Relaxed point defects in TiZr2C3 (C2/m)

Each is one defect in a periodic cell, named by the atoms that it adds and removes. Nearby atoms may have rearranged, and its site needn't be the most stable one. Unless it was free, the lattice is the bulk crystal's, which may come from another functional.

Cu in place of one Zr atom (C36CuTi12Zr23), relaxed in r2SCAN:
72
Lattice="3.7536 0 -10.5985 -4.6933 -4.8779 -10.5988 -9.3867 0 -21.1976" pbc="T T T"
C -8.424 -3.22 -35.821
Zr -7.506 -1.637 -34.434
C -6.594 -3.217 -33.037
Ti -8.44 -3.257 -31.797
C -10.306 -3.218 -30.519
C -7.484 -1.669 -30.528
Zr -6.563 -3.265 -29.195
Zr -9.386 -1.631 -29.147
C -8.467 -3.218 -27.774
C -5.651 -1.67 -27.775
Ti -10.321 -3.242 -26.482
Ti -4.699 -3.242 -26.512
Ti -7.51 -1.638 -26.497
Zr -4.693 0 -26.494
C -6.553 -3.218 -25.22
C -9.369 -1.67 -25.218
C -3.73 -1.658 -25.222
C -6.61 0 -25.227
Zr -8.457 -3.265 -23.799
Zr -2.813 -3.241 -23.836
Zr -5.634 -1.631 -23.847
Zr -2.802 0 -23.803
C -4.713 -3.218 -22.475
C -7.535 -1.669 -22.466
C -4.642 0 -22.457
C -1.901 -1.661 -22.438
Ti -6.58 -3.257 -21.196
Ti -9.387 -1.638 -21.198
Ti -3.747 -1.621 -21.198
Zr -6.57 0 -21.197
C -8.426 -3.217 -19.957
C -2.86 0 -19.959
C -2.791 -3.209 -19.929
C -5.613 -1.66 -19.92
C -8.487 0 -19.926
Zr -7.513 -1.637 -18.559
Zr -1.869 -1.612 -18.596
Zr -4.688 0 -18.553
Zr -4.692 -3.247 -18.548
C -6.596 -3.22 -17.173
C -0.958 -3.208 -17.177
C -3.774 -1.66 -17.175
C -6.53 0 -17.194
C -0.9 0 -17.195
Ti -2.817 -3.239 -15.898
Ti -5.627 -1.636 -15.883
Ti -0.006 -1.636 -15.913
Zr -2.817 0 -15.898
C -4.675 -3.208 -14.62
C -1.86 -1.66 -14.621
C -4.734 0 -14.602
C 0.897 0 -14.602
Zr -0.941 -3.247 -13.248
Zr -3.764 -1.612 -13.2
Zr -0.946 0 -13.243
C -2.842 -3.209 -11.867
C -0.02 -1.66 -11.876
C 2.854 0 -11.87
C -2.774 0 -11.837
Ti -4.693 -3.24 -10.599
Ti -1.887 -1.621 -10.598
Cu -4.693 0 -10.599
Zr 0.937 0 -10.599
C -3.732 -1.661 -9.358
C -0.991 0 -9.339
Zr -2.82 -3.241 -7.961
Zr -2.831 0 -7.993
Zr 2.815 0 -7.95
C -1.903 -1.658 -6.574
C 0.977 0 -6.569
Zr -0.94 0 -5.302
Zr 0.938 0 -2.648

Cu in place of one Ti atom (C36CuTi11Zr24, net moment 0.8 μB), relaxed in r2SCAN:
72
Lattice="3.7536 0 -10.5985 -4.6933 -4.8779 -10.5988 -9.3867 0 -21.1976" pbc="T T T"
C -11.303 -4.877 -35.83
C -8.426 -3.215 -35.812
Zr -7.503 -1.628 -34.442
C -9.346 -4.875 -33.063
C -6.59 -3.22 -33.069
Zr -11.275 -4.867 -31.795
Ti -8.445 -3.249 -31.796
C -10.308 -3.211 -30.525
C -7.482 -1.657 -30.523
Zr -9.385 -4.875 -29.146
Zr -6.569 -3.249 -29.144
Zr -9.379 -1.626 -29.147
C -11.217 -4.875 -27.761
C -8.468 -3.216 -27.772
C -5.651 -1.661 -27.768
Ti -10.315 -3.248 -26.506
Ti -4.699 -3.248 -26.485
Ti -7.507 -1.616 -26.496
Zr -4.694 -0.001 -26.5
C -3.796 -4.876 -25.23
C -6.544 -3.216 -25.219
C -9.362 -1.661 -25.224
C -3.736 -1.663 -25.226
Zr -5.627 -4.874 -23.845
Zr -8.444 -3.249 -23.847
Zr -2.807 -3.244 -23.831
Zr -5.633 -1.626 -23.844
Zr -2.815 0 -23.843
C -4.704 -3.211 -22.466
C -7.531 -1.657 -22.469
C -1.93 -1.619 -22.496
Zr -3.737 -4.866 -21.196
Ti -6.568 -3.249 -21.195
Ti -9.383 -1.645 -21.196
Ti -3.77 -1.615 -21.198
C -5.667 -4.875 -19.928
C -8.422 -3.22 -19.922
C -2.846 -3.205 -19.894
C -5.613 -1.658 -19.922
C -8.469 -0.052 -19.901
C -2.855 -0.004 -19.93
Zr -1.873 -4.87 -18.564
Zr -1.875 -1.632 -18.564
Zr -4.692 -3.243 -18.546
Zr -7.51 -1.628 -18.55
C -6.587 -3.216 -17.179
C -0.957 -3.215 -17.186
C -3.775 -1.658 -17.167
C -0.893 -0.001 -17.164
Ti -2.812 -3.248 -15.897
Ti -5.624 -1.614 -15.889
Ti -0.002 -1.613 -15.905
Zr -2.813 -0.003 -15.897
C -4.67 -3.215 -14.607
C -1.851 -1.658 -14.626
C -4.733 0 -14.63
Zr -3.753 -4.869 -13.229
Zr -0.934 -3.243 -13.247
Zr -3.752 -1.632 -13.23
C -2.78 -3.205 -11.9
C -0.013 -1.658 -11.872
C 2.844 -0.051 -11.891
C -2.771 -0.004 -11.864
Cu -4.69 -3.252 -10.597
Ti -1.856 -1.615 -10.597
Zr -4.69 -0.015 -10.598
C -3.697 -1.621 -9.299
Zr -2.819 -3.245 -7.962
Zr -2.811 0 -7.951
C -1.891 -1.663 -6.569
C 0.984 0 -6.562
Zr -0.933 -0.001 -5.293

Cu in place of one C atom (C35CuTi12Zr24), relaxed in r2SCAN:
72
Lattice="3.7536 0 -10.5985 -4.6933 -4.8779 -10.5988 -9.3867 0 -21.1976" pbc="T T T"
Zr -9.383 -4.876 -37.09
C -11.304 -4.876 -35.808
C -8.421 -3.214 -35.808
Zr -7.508 -4.876 -34.495
Zr -13.132 -4.876 -34.397
C -9.331 -4.876 -33.064
C -6.591 -3.232 -33.086
Ti -5.726 -1.852 -31.922
Zr -11.103 -4.876 -31.849
Ti -8.447 -3.253 -31.785
Cu -13.351 -4.876 -30.761
C -7.548 -4.876 -30.525
C -10.292 -3.215 -30.518
C -7.481 -1.674 -30.517
Zr -9.377 -4.876 -29.134
Zr -6.562 -3.243 -29.145
Zr -9.382 -1.624 -29.141
C -11.227 -4.876 -27.774
C -8.465 -3.218 -27.757
C -5.644 -1.655 -27.766
C -5.577 -4.876 -27.745
Zr -7.495 -4.876 -26.507
Ti -4.7 -3.274 -26.483
Ti -10.293 -3.241 -26.482
Ti -7.521 -1.646 -26.455
C -9.422 -4.876 -25.231
C -3.791 -4.876 -25.227
C -6.546 -3.207 -25.225
C -9.359 -1.662 -25.231
C -3.728 -1.66 -25.209
Zr -8.425 -3.267 -23.868
Zr -2.829 -3.246 -23.866
Zr -5.618 -1.638 -23.865
Zr -5.624 -4.876 -23.818
C -7.46 -4.876 -22.48
C -4.708 -3.219 -22.473
C -7.534 -1.669 -22.45
C -1.898 -1.642 -22.487
C -1.815 -4.876 -22.434
Ti -1.033 -3.022 -21.324
Zr -9.381 -4.876 -21.195
Zr -3.723 -4.876 -21.183
Ti -6.567 -3.245 -21.194
Ti -3.754 -1.621 -21.186
C -5.663 -4.876 -19.917
C -8.429 -3.223 -19.927
C -2.788 -3.2 -19.918
C -5.599 -1.659 -19.919
Zr -7.499 -4.876 -18.55
Zr -4.689 -3.249 -18.542
Zr -7.456 -1.693 -18.456
Zr -1.868 -1.631 -18.546
Zr -1.973 -4.876 -18.391
C -3.718 -4.876 -17.156
C -6.587 -3.209 -17.175
C -0.951 -3.219 -17.167
C -3.771 -1.656 -17.159
Zr -5.625 -4.876 -15.869
Ti -2.827 -3.228 -15.856
Ti -5.6 -1.633 -15.884
Ti -0.007 -1.6 -15.884
C -4.666 -3.212 -14.632
C -1.853 -1.667 -14.626
Zr -0.925 -3.236 -13.266
Zr -3.732 -1.607 -13.269
Zr 1.864 -1.628 -13.267
C -2.84 -3.205 -11.851
C -0.015 -1.655 -11.874
Ti -1.874 -1.629 -10.595
C -3.736 -1.651 -9.329
Zr -2.762 -3.181 -7.857
C -1.894 -1.665 -6.576
